Relaxed structures from a DFT study of the asymmetric 38° grain boundary (-1 0 -2)/(-3 0 -1) in C54 TiSi2

They can include metastable forms and reference structures, such as a clean host or a free molecule. Learned potentials proposed many of the starting structures, and made any amorphous part.

A form of the boundary (156 Si and 78 Ti atoms), relaxed in r2SCAN:
234
Lattice="8.228 0 0.006 0 12.9043 0.0048 4.0206 -6.3835 30.8621" pbc="T T T"
Si 2.342 2.07 0.369
Ti 5.131 2.075 0.356
Si 7.915 2.062 0.35
Ti 1.029 8.508 0.42
Si 3.795 8.506 0.414
Si 6.474 8.51 0.425
Si 0.305 6.19 1.188
Ti 3.081 6.201 1.176
Si 5.862 6.182 1.23
Si 1.767 12.627 1.214
Si 4.431 12.631 1.168
Ti 7.213 12.633 1.182
Si 3.795 3.888 1.939
Ti 1.033 3.879 1.956
Si 6.483 3.866 1.951
Si 2.35 10.3 2.034
Ti 5.131 10.299 2.005
Si 7.923 10.306 2.031
Ti 3.117 1.55 2.718
Si 5.894 1.512 2.695
Si 8.542 1.537 2.725
Si 1.763 7.961 2.8
Si 4.433 7.969 2.79
Ti 7.197 7.974 2.797
Si 2.389 5.641 3.555
Si 7.933 5.657 3.615
Si 3.788 12.092 3.562
Si 6.428 12.085 3.553
Ti 5.203 5.667 3.715
Ti 1.002 12.122 3.663
Si 4.423 3.329 4.239
Ti 7.184 3.328 4.295
Si 1.782 3.354 4.321
Si 8.497 9.724 4.404
Ti 3.06 9.765 4.445
Si 5.837 9.758 4.438
Si 2.347 1.045 4.959
Ti 5.121 1.017 5.022
Si 7.681 0.985 5.033
Si 6.465 7.516 5.138
Ti 1.135 7.384 5.216
Si 3.825 7.446 5.151
Si 8.699 4.704 5.857
Si 4.474 11.557 5.898
Ti 3.106 4.957 5.963
Si 1.617 11.27 5.991
Ti 7.161 11.397 5.956
Si 5.737 4.419 6.1
Ti 0.976 0.564 6.945
Si 3.564 0.659 6.946
Si 7.731 6.904 6.992
Si 6.553 0.489 7.142
Ti 5.205 6.646 7.139
Ti 5.042 9.362 7.06
Si 2.693 7.082 7.327
Si 2.131 9.345 7.324
Ti 7.307 2.85 7.411
Si 4.332 2.934 7.434
Si 1.8 2.93 7.516
Si 7.837 9.361 7.485
Ti 2.965 -1.311 8.311
Ti 9.269 5.24 8.33
Si 5.687 -1.36 8.398
Si 8.408 -1.267 8.406
Si 6.666 5.084 8.444
Si 3.692 5.17 8.479
Ti 5.064 1.044 9.134
Si 2.284 1.014 9.207
Si 7.896 1.067 9.231
Ti 7.167 7.519 9.254
Si 4.486 7.746 9.277
Si 1.584 7.429 9.429
Ti 3.1 3.298 9.924
Si 5.871 3.29 9.939
Si 8.577 3.349 9.928
Ti 9.17 9.774 9.893
Si 6.443 9.796 9.959
Si 3.645 9.873 9.985
Ti 5.138 5.643 10.604
Si 4.378 -0.79 10.734
Ti 7.13 -0.826 10.735
Si 7.934 5.627 10.744
Si 1.682 -0.848 10.755
Si 2.386 5.59 10.781
Si 3.761 1.487 11.539
Si 6.443 1.467 11.54
Ti 9.214 1.473 11.528
Ti 3.065 7.931 11.493
Si 5.839 7.915 11.557
Si 8.471 7.962 11.583
Si 1.728 3.747 12.323
Si 4.421 3.795 12.276
Ti 7.193 3.76 12.278
Si 2.306 10.21 12.318
Ti 5.084 10.23 12.272
Si 7.86 10.242 12.318
Ti 3.041 -0.394 13.074
Si 5.815 -0.394 13.102
Si 8.495 -0.387 13.094
Si 6.456 6.042 13.084
Si 3.781 6.08 13.079
Ti 9.223 6.052 13.086
Si 2.329 1.899 13.881
Ti 5.097 1.912 13.86
Si 7.872 1.904 13.876
Si 9.942 8.349 13.886
Si 4.386 8.376 13.872
Ti 7.165 8.351 13.871
Si 6.436 -2.255 14.644
Ti 9.211 -2.255 14.65
Si 3.758 -2.243 14.65
Ti 3.071 4.201 14.628
Si 5.838 4.194 14.647
Si 8.515 4.192 14.652
Si 4.384 0.047 15.432
Ti 7.161 0.037 15.448
Si 9.93 0.042 15.433
Si 2.342 6.49 15.428
Ti 5.11 6.495 15.414
Si 7.887 6.485 15.43
Si 3.756 2.341 16.209
Si 6.433 2.338 16.214
Ti 9.2 2.331 16.234
Ti 3.06 8.787 16.212
Si 5.835 8.787 16.217
Si 8.513 8.775 16.211
Si 2.329 -1.817 16.976
Ti 5.106 -1.819 16.99
Si 7.885 -1.843 16.99
Si 4.399 4.628 16.985
Ti 7.174 4.62 17.002
Si 9.942 4.633 16.98
Ti 3.048 0.48 17.775
Si 5.815 0.49 17.777
Si 8.491 0.452 17.782
Si 3.777 6.919 17.767
Si 6.456 6.927 17.759
Ti 9.23 6.927 17.788
Si 4.412 -3.71 18.544
Si 9.965 -3.678 18.543
Si 10.544 2.785 18.539
Ti 7.187 -3.698 18.59
Si 7.851 2.738 18.585
Ti 5.078 2.773 18.583
Si 3.8 -1.429 19.278
Si 6.432 -1.383 19.305
Si 8.511 5.046 19.322
Ti 3.057 5.059 19.333
Si 5.829 5.065 19.322
Ti 9.206 -1.399 19.369
Si 4.338 0.905 20.118
Si 9.885 0.942 20.08
Si 7.893 7.322 20.127
Ti 5.141 7.358 20.127
Si 10.589 7.38 20.107
Ti 7.133 0.889 20.258
Si 5.828 -3.263 20.902
Si 8.626 -3.341 20.876
Si 3.694 3.183 20.933
Si 6.4 3.242 20.923
Ti 9.172 3.234 20.937
Ti 3.101 -3.242 20.969
Si 10.687 -0.897 21.432
Si 7.786 -1.214 21.585
Ti 5.105 -0.987 21.607
Si 4.376 5.465 21.631
Ti 7.207 5.489 21.728
Si 9.987 5.518 21.654
Si 5.605 1.448 22.417
Si 8.579 1.362 22.382
Ti 3.002 1.292 22.531
Si 3.864 7.799 22.456
Si 6.584 7.893 22.463
Ti 9.306 7.843 22.551
Si 10.471 3.603 23.346
Si 4.434 -2.828 23.376
Si 7.939 3.598 23.428
Si 10.141 -2.813 23.538
Si 9.579 -0.55 23.534
Ti 4.964 3.682 23.45
Ti 7.066 -0.114 23.722
Si 5.718 6.043 23.719
Ti 7.229 -2.83 23.801
Si 4.541 -0.372 23.869
Si 8.707 5.873 23.916
Ti 11.295 5.968 23.917
Si 6.534 2.113 24.762
Ti 5.111 -4.865 24.906
Si 10.654 -4.738 24.871
Ti 9.166 1.575 24.899
Si 7.797 -5.025 24.963
Si 3.573 1.829 25.004
Ti 11.137 -0.852 25.646
Si 5.806 -0.984 25.724
Si 8.446 -0.913 25.71
Si 4.59 5.548 25.828
Ti 7.15 5.515 25.839
Si 9.924 5.487 25.903
Si 6.434 -3.226 26.423
Ti 9.211 -3.233 26.416
Si 3.774 -3.192 26.457
Si 10.489 3.179 26.541
Ti 5.087 3.204 26.567
Si 7.849 3.203 26.623
Ti 7.069 0.865 27.147
Ti 11.27 -5.59 27.199
Si 4.338 0.875 27.247
Si 5.843 -5.553 27.308
Si 8.483 -5.559 27.299
Si 9.882 0.891 27.307
Ti 5.074 -1.442 28.064
Si 7.839 -1.436 28.071
Si 10.508 -1.428 28.061
Si 3.729 4.995 28.136
Ti 9.154 4.983 28.143
Si 6.378 5.021 28.166
Si 4.348 -3.774 28.831
Si 9.921 -3.768 28.828
Ti 7.14 -3.767 28.856
Si 8.476 2.645 28.922
Si 5.789 2.666 28.911
Ti 11.238 2.653 28.905
Si 10.504 -6.095 29.647
Si 6.41 0.35 29.631
Ti 5.059 -6.1 29.68
Si 7.841 -6.098 29.694
Ti 9.19 0.331 29.686
Si 11.966 0.342 29.674
Si 5.798 -1.978 30.436
Si 8.476 -1.973 30.447
Ti 11.242 -1.976 30.442
Si 4.356 4.47 30.511
Ti 7.14 4.457 30.506
Si 9.929 4.462 30.493

A form of the boundary (152 Si and 76 Ti atoms), relaxed in r2SCAN:
228
Lattice="8.228 0 -0.0007 0 12.9043 -0.0028 4.0888 6.3533 30.3224" pbc="T T T"
Si 2.325 2.074 0.329
Ti 5.123 2.081 0.325
Si 7.903 2.077 0.328
Si 6.484 8.506 0.446
Ti 1.037 8.496 0.468
Si 3.805 8.501 0.466
Si 0.297 6.194 1.188
Ti 3.068 6.204 1.199
Si 5.844 6.189 1.217
Si 1.788 12.622 1.206
Si 4.439 12.624 1.173
Ti 7.226 12.643 1.168
Ti 1.036 3.892 1.929
Si 3.79 3.882 1.888
Si 6.485 3.877 1.895
Si 7.94 10.31 2.036
Si 2.358 10.292 2.077
Ti 5.144 10.284 2.052
Si 5.903 1.514 2.673
Si 8.57 1.536 2.692
Ti 3.116 1.55 2.663
Ti 7.179 7.992 2.837
Si 1.732 7.954 2.905
Si 4.439 7.961 2.872
Si 6.448 12.122 3.522
Si 2.379 5.615 3.588
Si 7.937 5.692 3.612
Ti 1.006 12.114 3.635
Si 3.793 12.094 3.573
Ti 5.211 5.646 3.688
Si 4.406 3.271 4.174
Ti 7.211 3.359 4.191
Si 1.773 3.337 4.287
Si 5.881 9.744 4.493
Si 8.494 9.709 4.454
Ti 3.098 9.756 4.518
Si 2.361 1.03 4.873
Si 7.738 1.058 4.956
Ti 5.187 13.932 5.071
Si 3.624 7.371 5.194
Si 6.692 7.569 5.31
Ti 1.059 7.341 5.446
Si 8.698 4.714 5.797
Si 5.745 4.354 5.93
Si 4.557 11.54 5.9
Ti 7.165 11.616 5.911
Ti 3.163 4.878 5.972
Si 1.589 11.206 5.957
Si 5.162 6.535 6.793
Ti 0.995 13.411 6.803
Si 3.531 13.475 6.845
Ti 5.17 9.22 7.04
Si 7.915 9.318 7.019
Si 2.449 9.055 7.127
Si 4.479 2.802 7.187
Ti 7.288 2.768 7.183
Si 1.768 2.842 7.321
Ti 2.983 11.45 8.106
Si 6.663 5.008 8.208
Ti 9.227 5.088 8.171
Si 5.809 11.473 8.153
Si 8.431 11.539 8.191
Si 3.477 5.575 8.391
Si 1.665 7.402 8.694
Ti 7.224 7.398 8.706
Ti 5.151 13.851 8.839
Si 4.564 7.618 9.005
Si 2.309 13.841 9.01
Si 7.874 13.855 8.953
Ti 3.143 3.276 9.601
Si 6.49 9.647 9.643
Ti 9.269 9.654 9.614
Si 5.85 3.229 9.67
Si 8.57 3.223 9.705
Si 3.747 9.747 9.731
Ti 5.123 5.549 10.413
Si 2.288 5.498 10.546
Si 7.926 5.577 10.455
Si 1.715 11.953 10.512
Si 4.404 12.024 10.467
Ti 7.162 11.966 10.486
Ti 3.073 7.84 11.229
Si 8.536 7.852 11.227
Si 3.77 14.316 11.245
Si 5.859 7.818 11.269
Si 6.461 14.279 11.26
Ti 9.219 14.275 11.278
Si 4.42 3.701 12.024
Ti 7.194 3.675 12.019
Ti 5.133 10.122 12.003
Si 7.901 10.118 12.029
Si 1.733 3.656 12.057
Si 2.364 10.118 12.056
Si 3.792 5.991 12.819
Si 6.462 5.957 12.819
Ti 9.225 5.975 12.808
Ti 3.072 12.427 12.806
Si 5.843 12.417 12.828
Si 8.519 12.411 12.832
Si 4.419 8.281 13.599
Ti 7.197 8.256 13.58
Si 9.964 8.257 13.596
Si 2.349 14.71 13.617
Ti 5.118 14.722 13.59
Si 7.893 14.715 13.605
Ti 3.085 4.108 14.367
Si 5.854 4.103 14.381
Si 8.53 4.102 14.378
Ti 9.24 10.547 14.383
Si 3.788 10.563 14.377
Si 6.467 10.551 14.381
Si 2.353 6.402 15.158
Ti 5.129 6.404 15.152
Si 7.902 6.397 15.163
Ti 7.185 12.847 15.172
Si 9.961 12.849 15.166
Si 4.412 12.854 15.161
Ti 3.074 8.704 15.941
Si 5.848 8.7 15.943
Si 8.526 8.688 15.948
Si 3.784 15.149 15.946
Si 6.46 15.148 15.943
Ti 9.229 15.143 15.957
Si 4.421 4.536 16.719
Ti 7.196 4.529 16.735
Si 9.965 4.542 16.707
Si 2.35 10.994 16.728
Ti 5.117 10.995 16.744
Si 7.895 10.97 16.725
Si 3.796 6.84 17.492
Si 6.472 6.834 17.496
Ti 9.243 6.824 17.518
Ti 3.089 13.276 17.516
Si 5.852 13.294 17.505
Si 8.523 13.26 17.505
Si 4.413 9.133 18.295
Ti 7.181 9.129 18.321
Si 9.95 9.133 18.268
Si 7.894 15.55 18.3
Ti 5.12 15.576 18.305
Si 10.581 15.595 18.267
Ti 3.095 4.976 19.046
Si 8.544 4.935 19.079
Si 5.854 4.972 19.064
Si 3.778 11.4 19.097
Si 6.455 11.433 19.055
Ti 9.241 11.411 19.095
Ti 5.153 7.285 19.838
Si 10.6 7.298 19.812
Si 10.026 13.753 19.778
Si 7.91 7.227 19.857
Si 4.388 13.674 19.869
Ti 7.191 13.702 19.911
Si 8.567 9.504 20.593
Si 3.744 16.028 20.619
Ti 3.045 9.597 20.71
Si 5.825 9.604 20.682
Si 6.464 16.022 20.654
Ti 9.171 15.975 20.723
Si 10.005 5.41 21.314
Si 7.751 11.633 21.32
Si 4.44 5.396 21.371
Ti 7.164 5.4 21.485
Si 10.65 11.849 21.63
Ti 5.09 11.853 21.618
Si 8.837 13.676 21.934
Si 3.884 7.712 22.133
Si 5.651 14.244 22.116
Si 6.505 7.778 22.171
Ti 9.331 7.801 22.219
Ti 3.087 14.163 22.153
Si 10.546 16.409 23.004
Si 7.835 16.449 23.137
Ti 5.026 16.483 23.141
Si 9.865 10.196 23.197
Si 4.399 9.933 23.305
Ti 7.144 10.031 23.285
Si 8.783 5.776 23.479
Ti 11.319 5.84 23.521
Si 7.152 12.716 23.531
Ti 5.149 7.635 24.413
Si 7.757 7.711 24.425
Si 10.725 8.045 24.367
Ti 9.151 14.373 24.352
Si 6.569 14.897 24.394
Si 3.616 14.537 24.527
Ti 11.256 11.91 24.878
Si 5.622 11.682 25.014
Si 8.69 11.88 25.13
Ti 7.127 5.319 25.253
Si 4.576 18.193 25.368
Si 9.953 18.221 25.451
Si 6.433 9.507 25.831
Ti 9.216 9.495 25.807
Si 3.82 9.542 25.87
Si 10.542 15.914 26.037
Ti 5.103 15.892 26.133
Si 7.908 15.98 26.151
Ti 7.104 13.605 26.636
Ti 11.308 7.137 26.689
Si 4.377 13.559 26.713
Si 9.935 13.636 26.736
Si 5.866 7.129 26.802
Si 8.521 7.157 26.752
Si 10.582 11.297 27.419
Ti 5.135 11.259 27.487
Si 7.875 11.291 27.452
Si 3.744 17.715 27.632
Si 6.411 17.737 27.651
Ti 9.198 17.701 27.661
Si 9.957 8.959 28.247
Si 4.374 8.941 28.288
Ti 7.17 8.967 28.273
Si 5.829 15.374 28.429
Si 8.524 15.369 28.436
Ti 11.278 15.359 28.395
Si 10.526 6.629 29.118
Ti 9.247 13.047 29.125
Si 6.47 13.062 29.107
Si 12.018 13.057 29.136
Ti 5.088 6.608 29.156
Si 7.875 6.627 29.151
Si 5.83 10.746 29.878
Si 8.51 10.75 29.858
Ti 11.277 10.755 29.857
Si 4.411 17.174 29.996
Ti 7.191 17.17 29.999
Si 9.989 17.177 29.995

A form of the boundary (152 Si and 76 Ti atoms), relaxed in r2SCAN:
228
Lattice="8.228 0 -0.0013 0 12.9043 0.0073 -3.9735 6.3974 30.3453" pbc="T T T"
Si 2.333 2.09 0.338
Ti 5.124 2.077 0.338
Si 7.9 2.076 0.337
Ti 1.036 8.501 0.448
Si 3.798 8.503 0.411
Si 6.494 8.497 0.464
Si 0.301 6.2 1.195
Ti 3.074 6.2 1.182
Si 5.859 6.187 1.22
Si 1.787 12.631 1.2
Si 4.438 12.625 1.171
Ti 7.224 12.638 1.172
Ti 1.032 3.897 1.925
Si 3.793 3.885 1.941
Si 6.488 3.869 1.926
Ti 5.142 10.286 2.033
Si 7.935 10.294 2.034
Si 2.357 10.295 2.058
Si 5.885 1.515 2.686
Si 0.331 1.559 2.707
Ti 3.115 1.557 2.671
Si 4.429 7.955 2.772
Si 1.749 7.965 2.88
Ti 7.179 7.981 2.897
Si 6.435 12.101 3.518
Si 2.375 5.647 3.564
Si -0.286 5.679 3.606
Ti 0.991 12.135 3.614
Si 3.783 12.081 3.558
Ti 5.201 5.636 3.663
Si 4.436 3.282 4.314
Si 1.772 3.364 4.279
Ti 7.154 3.381 4.27
Si 0.257 9.724 4.465
Ti 3.078 9.743 4.488
Si 5.89 9.736 4.494
Si 2.376 1.046 4.874
Si -0.513 1.06 4.949
Ti 5.177 13.88 5.045
Si 3.97 7.399 5.116
Ti 1.083 7.375 5.361
Si 6.512 7.39 5.5
Si 0.457 4.747 5.812
Ti 3.129 4.909 5.932
Si 1.638 11.303 5.898
Si 4.541 11.514 5.883
Ti 7.16 11.616 5.906
Si 5.828 4.87 6.067
Ti 0.993 13.464 6.799
Si 3.548 13.488 6.849
Si 4.638 2.815 6.923
Ti 5.083 9.217 7.042
Si -0.391 9.34 6.996
Ti -0.898 2.827 7.178
Si 3.018 7.062 7.236
Si 2.1 9.216 7.209
Si 1.792 2.882 7.306
Ti 2.999 11.457 8.108
Si 5.804 11.482 8.142
Si 6.802 5.067 8.231
Ti 1.206 5.185 8.163
Si 4.129 5.21 8.221
Si 0.214 11.577 8.172
Ti -0.925 7.461 8.749
Ti 5.196 13.889 8.8
Si 4.66 7.554 9.009
Si -0.316 13.914 8.955
Si 2.351 13.86 8.991
Si 1.668 7.41 9.176
Si 5.976 3.235 9.647
Ti 3.218 3.261 9.592
Si 6.526 9.695 9.65
Si 0.441 3.285 9.67
Ti 1.045 9.725 9.66
Si 3.792 9.739 9.711
Ti 5.273 5.567 10.422
Si 2.523 5.527 10.514
Si -0.165 5.617 10.479
Ti -1.009 12.004 10.484
Si 1.78 11.999 10.523
Si 4.453 12.044 10.453
Si 3.854 14.336 11.242
Si 0.368 7.905 11.323
Ti 3.176 7.864 11.266
Si 5.959 7.859 11.282
Ti 1.065 14.326 11.272
Si 6.533 14.31 11.268
Ti -0.944 3.708 12.009
Si 1.822 3.699 12.048
Si 4.51 3.722 12.02
Ti 5.193 10.16 12.009
Si -0.268 10.178 12.052
Si 2.423 10.155 12.068
Si -1.658 5.987 12.84
Ti 1.108 6 12.823
Si 3.891 6.01 12.836
Si 5.909 12.449 12.831
Si 0.368 12.461 12.84
Ti 3.147 12.461 12.807
Ti -0.954 8.293 13.603
Si 1.823 8.293 13.623
Si 4.5 8.31 13.612
Si 2.425 14.748 13.613
Si -0.261 14.756 13.61
Ti 5.194 14.754 13.596
Si 0.392 4.14 14.386
Ti 3.173 4.136 14.374
Si 5.938 4.132 14.388
Si -1.694 10.589 14.388
Ti 1.081 10.587 14.388
Si 3.862 10.597 14.382
Si -0.228 6.429 15.173
Si 2.448 6.431 15.172
Ti 5.223 6.433 15.164
Ti -0.973 12.885 15.177
Si 1.802 12.888 15.169
Si 4.477 12.89 15.168
Si 0.388 8.722 15.959
Ti 3.169 8.731 15.953
Si 5.944 8.73 15.953
Si -1.688 15.187 15.954
Ti 1.077 15.183 15.967
Si 3.857 15.179 15.955
Ti -0.944 4.564 16.745
Si 1.824 4.571 16.729
Si 4.511 4.563 16.731
Si -0.25 11.009 16.729
Si 2.427 11.026 16.718
Ti 5.204 11.026 16.738
Si -1.659 6.87 17.51
Ti 1.103 6.858 17.534
Si 3.881 6.858 17.501
Si 0.359 13.309 17.505
Ti 3.142 13.319 17.518
Si 5.908 13.332 17.502
Si 4.518 9.14 18.289
Ti -0.943 9.159 18.332
Si 1.827 9.164 18.273
Si -0.26 15.597 18.321
Si 2.428 15.62 18.293
Ti 5.194 15.61 18.333
Si 3.882 11.414 19.018
Si -2.284 5.009 19.073
Si 0.396 4.982 19.099
Ti 3.185 4.993 19.069
Si -1.709 11.46 19.059
Ti 1.073 11.455 19.075
Si 2.47 7.32 19.818
Si 1.727 13.792 19.827
Si -0.203 7.275 19.888
Ti 5.259 7.315 19.857
Si 4.414 13.701 19.862
Ti -1.023 13.752 19.919
Si 0.458 9.58 20.63
Si -2.276 9.624 20.691
Ti 3.205 9.594 20.681
Si 3.809 16.034 20.671
Si -1.726 16.084 20.694
Ti 1.032 16.058 20.749
Si 2.582 11.909 21.165
Si -0.411 11.765 21.332
Si 4.565 5.405 21.386
Si 1.899 5.459 21.35
Ti -0.946 5.43 21.541
Ti 5.174 11.858 21.592
Si 0.12 14.109 22.12
Si -2.552 14.252 22.11
Si 4.036 7.742 22.169
Si -1.554 7.836 22.199
Ti 1.25 7.862 22.233
Ti 3.043 14.134 22.178
Si 2.458 16.437 23.035
Si 2.15 10.103 23.132
Si 1.231 12.256 23.105
Ti 5.148 16.492 23.163
Si 4.641 9.978 23.345
Ti -0.833 10.102 23.299
Si -0.389 16.504 23.418
Si 0.702 5.831 23.492
Ti 3.257 5.855 23.542
Si -1.578 14.448 24.274
Ti -2.91 7.703 24.435
Si 2.612 8.016 24.443
Ti 1.12 14.41 24.409
Si -0.291 7.805 24.458
Si 3.793 14.572 24.529
Si -2.262 11.929 24.841
Ti 3.167 11.943 24.98
Si 0.28 11.92 25.225
Ti -0.927 5.439 25.296
Si 4.762 5.355 25.385
Si 1.874 5.368 25.46
Si -1.64 9.583 25.847
Ti 1.172 9.575 25.853
Si 3.992 9.595 25.876
Si -0.186 16.037 26.027
Ti -2.904 15.937 26.071
Si 2.478 15.955 26.062
Ti 3.259 7.184 26.727
Si 4.535 13.64 26.736
Ti -0.951 13.683 26.678
Si -2.186 7.218 26.823
Si 0.467 7.237 26.783
Si 1.875 13.672 26.777
Ti -2.929 11.338 27.444
Si 2.501 11.354 27.461
Si -0.18 11.363 27.569
Si 3.919 17.76 27.634
Si -1.635 17.804 27.656
Ti 1.135 17.762 27.67
Si -3.685 9.024 28.307
Ti -0.893 9.033 28.308
Si 1.893 9.024 28.284
Si 0.457 15.434 28.4
Ti 3.217 15.422 28.416
Si -2.238 15.45 28.415
Si 2.463 6.687 29.141
Si -1.61 13.132 29.121
Si 3.949 13.119 29.146
Ti -2.974 6.681 29.17
Si -0.188 6.694 29.17
Ti 1.176 13.118 29.16
Si -2.244 10.822 29.877
Si 0.452 10.816 29.93
Ti 3.214 10.817 29.893
Si -3.651 17.243 30.004
Ti -0.874 17.241 30.003
Si 1.916 17.229 30.003

A form of the boundary (156 Si and 78 Ti atoms), relaxed in r2SCAN:
234
Lattice="8.228 0 0.0017 0 12.9043 -0.008 3.9986 -6.0462 30.9598" pbc="T T T"
Si 2.34 2.071 0.382
Ti 5.129 2.074 0.38
Si 7.908 2.06 0.364
Ti 1.025 8.507 0.395
Si 3.804 8.498 0.389
Si 6.463 8.51 0.411
Si 0.305 6.187 1.187
Ti 3.08 6.196 1.178
Si 5.858 6.177 1.241
Si 1.766 12.633 1.223
Si 4.437 12.632 1.167
Ti 7.215 12.639 1.181
Ti 1.032 3.872 1.973
Si 3.799 3.893 1.989
Si 6.485 3.858 1.983
Si 2.363 10.308 1.981
Ti 5.137 10.306 1.981
Si 7.907 10.315 2.028
Si 5.889 1.51 2.715
Si 8.56 1.522 2.74
Ti 3.121 1.555 2.715
Si 1.766 7.961 2.774
Si 4.426 7.973 2.784
Ti 7.201 7.984 2.772
Si 2.373 5.649 3.561
Si 7.921 5.65 3.62
Si 3.807 12.114 3.566
Si 6.448 12.085 3.556
Ti 5.171 5.674 3.742
Ti 1.052 12.11 3.713
Si 4.414 3.314 4.337
Ti 3.064 9.805 4.325
Ti 7.152 3.335 4.362
Si 1.774 3.36 4.353
Si 8.545 9.731 4.393
Si 5.88 9.812 4.395
Si 7.689 0.95 5.04
Ti 5.137 0.979 5.039
Si 2.383 1.055 4.962
Si 3.697 7.499 5.148
Si 6.511 7.522 5.084
Ti 1.085 7.382 5.187
Si 8.688 4.735 5.894
Si 4.478 11.415 5.928
Ti 3.096 4.975 5.978
Ti 7.21 11.371 6.004
Si 1.699 11.172 6.13
Si 5.737 4.616 6.154
Si 3.58 0.715 6.939
Ti 1.005 0.624 6.959
Si 7.751 7.053 7.025
Si 6.605 0.512 7.173
Ti 5.16 6.969 7.158
Si 2.539 7.062 7.282
Ti 3.26 9.409 7.299
Si 4.323 3.048 7.403
Si 6.134 9.307 7.39
Si 8.675 9.401 7.377
Si 1.763 3.028 7.544
Ti 7.25 2.978 7.462
Si 5.579 -1.361 8.356
Si 6.621 5.265 8.444
Ti 9.236 5.346 8.388
Si 8.391 -1.172 8.46
Ti 2.889 -1.057 8.459
Si 3.721 5.33 8.487
Ti 5.052 1.167 9.101
Si 2.271 1.209 9.247
Si 7.878 1.17 9.252
Ti 7.202 7.68 9.289
Si 1.607 7.612 9.405
Si 4.483 7.944 9.357
Si 5.847 3.434 9.944
Ti 3.066 3.469 9.955
Si 8.526 3.476 9.955
Si 6.474 9.934 10.001
Ti 9.171 9.925 10.002
Si 3.568 10.039 10.013
Ti 5.115 5.802 10.634
Si 1.664 -0.684 10.833
Ti 7.111 -0.685 10.785
Si 4.341 -0.629 10.775
Si 2.361 5.755 10.802
Si 7.923 5.775 10.777
Si 6.416 1.613 11.565
Ti 9.185 1.629 11.575
Si 3.727 1.651 11.576
Ti 3.044 8.077 11.558
Si 5.838 8.062 11.601
Si 8.464 8.101 11.631
Si 4.399 3.947 12.309
Ti 7.166 3.906 12.309
Ti 5.069 10.378 12.305
Si 1.708 3.904 12.351
Si 2.29 10.368 12.374
Si 7.857 10.389 12.379
Ti 3.027 -0.232 13.125
Si 5.795 -0.244 13.148
Si 3.762 6.231 13.123
Si 6.438 6.193 13.127
Ti 9.208 6.202 13.131
Si 8.475 -0.232 13.15
Si 2.305 2.06 13.924
Ti 5.076 2.067 13.896
Si 7.846 2.058 13.919
Si 4.371 8.53 13.917
Ti 7.146 8.501 13.926
Si 9.922 8.503 13.936
Si 3.736 -2.085 14.697
Si 6.421 -2.101 14.694
Ti 9.188 -2.101 14.704
Si 5.819 4.345 14.693
Si 8.499 4.341 14.694
Ti 3.053 4.354 14.673
Si 4.364 0.208 15.482
Ti 7.139 0.194 15.496
Si 9.91 0.198 15.483
Si 2.323 6.64 15.472
Ti 5.095 6.645 15.459
Si 7.869 6.63 15.473
Si 3.735 2.498 16.261
Si 6.414 2.494 16.262
Ti 9.18 2.484 16.282
Ti 3.045 8.94 16.251
Si 5.812 8.94 16.261
Si 8.497 8.924 16.258
Si 2.311 -1.664 17.019
Ti 5.087 -1.663 17.03
Si 7.862 -1.691 17.038
Si 4.387 4.781 17.036
Si 9.928 4.779 17.032
Ti 7.157 4.772 17.059
Ti 3.025 0.636 17.824
Si 5.795 0.646 17.828
Si 8.471 0.608 17.833
Si 3.758 7.07 17.805
Si 6.438 7.083 17.807
Ti 9.206 7.071 17.831
Si 4.376 -3.55 18.576
Ti 7.164 -3.539 18.65
Si 9.944 -3.529 18.581
Ti 5.067 2.932 18.646
Si 7.834 2.892 18.646
Si 10.525 2.934 18.604
Si 3.769 -1.262 19.325
Si 6.395 -1.223 19.354
Ti 9.189 -1.238 19.397
Ti 3.048 5.21 19.38
Si 5.817 5.225 19.39
Si 8.506 5.188 19.379
Si 10.569 7.522 20.122
Si 4.31 1.064 20.178
Si 9.872 1.084 20.153
Ti 5.122 7.524 20.17
Si 7.892 7.468 20.18
Ti 7.118 1.036 20.321
Si 8.665 -3.2 20.942
Ti 3.062 -3.086 20.953
Si 5.759 -3.096 20.954
Si 3.707 3.363 21
Si 6.386 3.405 21.012
Ti 9.167 3.37 21
Si 10.626 -0.774 21.55
Si 7.75 -1.105 21.598
Ti 5.031 -0.842 21.666
Si 9.962 5.63 21.708
Si 4.355 5.668 21.703
Ti 7.181 5.672 21.855
Si 8.512 1.509 22.468
Si 5.612 1.574 22.511
Ti 9.344 7.896 22.496
Si 3.842 8.011 22.495
Ti 2.997 1.493 22.567
Si 6.654 8.199 22.599
Si 10.47 3.811 23.411
Ti 4.983 3.861 23.493
Si 3.558 -2.562 23.578
Si 6.099 -2.469 23.565
Si 7.91 3.79 23.552
Ti 8.973 -2.571 23.657
Si 9.694 -0.223 23.673
Ti 7.073 -0.13 23.797
Si 5.628 6.327 23.782
Si 4.482 -0.215 23.93
Si 8.653 6.124 24.017
Ti 11.228 6.215 23.996
Si 10.534 -4.333 24.825
Si 6.496 2.223 24.801
Si 7.755 -4.577 25.028
Ti 5.023 -4.532 24.951
Ti 9.137 1.864 24.977
Si 3.545 2.103 25.061
Si 8.536 -0.66 25.807
Ti 11.148 -0.543 25.768
Si 5.722 -0.683 25.871
Si 4.544 5.889 25.915
Ti 7.096 5.86 25.916
Si 9.85 5.783 25.993
Si 6.354 -2.974 26.56
Ti 9.169 -2.966 26.63
Si 3.689 -2.893 26.562
Ti 5.081 3.504 26.593
Si 7.819 3.524 26.618
Si 10.459 3.479 26.602
Ti 11.181 -5.271 27.242
Ti 7.062 1.165 27.213
Si 4.312 1.189 27.335
Si 8.426 -5.275 27.389
Si 5.786 -5.246 27.399
Si 9.86 1.19 27.394
Ti 5.032 -1.145 28.183
Si 7.807 -1.134 28.171
Si 10.467 -1.123 28.182
Si 3.673 5.317 28.215
Si 6.344 5.329 28.24
Ti 9.112 5.284 28.24
Si 4.326 -3.477 28.927
Ti 7.096 -3.468 28.974
Si 9.87 -3.469 28.974
Si 8.434 2.946 28.966
Si 5.748 2.981 28.972
Ti 11.201 2.966 28.982
Si 10.467 -5.794 29.732
Si 6.375 0.661 29.714
Ti 5.018 -5.801 29.775
Si 7.796 -5.793 29.788
Ti 9.153 0.643 29.777
Si 11.928 0.652 29.769
Si 5.77 -1.672 30.545
Si 8.429 -1.659 30.566
Ti 11.208 -1.669 30.561
Si 4.325 4.779 30.591
Ti 7.104 4.765 30.575
Si 9.893 4.768 30.573
